Relaxed structures: Ti2W3

The outermost plane of Ti on both faces of a (0001) film of Ti2W3 was replaced by Al, Ge or Ta. The film has 10 atoms in its cell. They relaxed, at the in-plane lattice that an earlier step gave it.

A (0001) film of Ti2W3, about 9 Å thick ({111} on the underlying cubic axes), relaxed in PBEsol (GPAW):
10
Lattice="4.4503 0 0 -2.2251 3.8541 0 0 0 21.1137" pbc="T T F"
Ti 0 0 6.619
W 0 2.569 7.491
W 2.225 1.285 8.243
W 0 0 9.234
Ti 0 2.569 10.063
Ti 2.225 1.285 11.051
W 0 0 11.88
W 0 2.569 12.871
W 2.225 1.285 13.622
Ti 0 0 14.495

A (0001) film of Ti2W3, about 9 Å thick ({111} on the underlying cubic axes), with Al for the outermost Ti, relaxed in PBEsol (GPAW):
10
Lattice="4.4503 0 0 -2.2251 3.8541 0 0 0 20.8679" pbc="T T F"
Al 0 0 6.519
W 0 2.569 7.37
W 2.225 1.285 8.069
W 0 0 9.165
Ti 0 2.569 9.944
Ti 2.225 1.285 10.924
W 0 0 11.703
W 0 2.569 12.799
W 2.225 1.285 13.498
Al 0 0 14.349

A (0001) film of Ti2W3, about 9 Å thick ({111} on the underlying cubic axes), with Ge for the outermost Ti, relaxed in PBEsol (GPAW):
10
Lattice="4.4503 0 0 -2.2251 3.8541 0 0 0 20.8679" pbc="T T F"
Ge 0 0 6.539
W 0 2.569 7.346
W 2.225 1.285 8.066
W 0 0 9.177
Ti 0 2.569 9.949
Ti 2.225 1.285 10.919
W 0 0 11.691
W 0 2.569 12.801
W 2.225 1.285 13.522
Ge 0 0 14.329

A (0001) film of Ti2W3, about 9 Å thick ({111} on the underlying cubic axes), with Ta for the outermost Ti, relaxed in PBEsol (GPAW):
10
Lattice="4.4503 0 0 -2.2251 3.8541 0 0 0 20.8679" pbc="T T F"
Ta 0 0 6.507
W 0 2.569 7.333
W 2.225 1.285 8.107
W 0 0 9.112
Ti 0 2.569 9.947
Ti 2.225 1.285 10.921
W 0 0 11.756
W 0 2.569 12.761
W 2.225 1.285 13.535
Ta 0 0 14.361
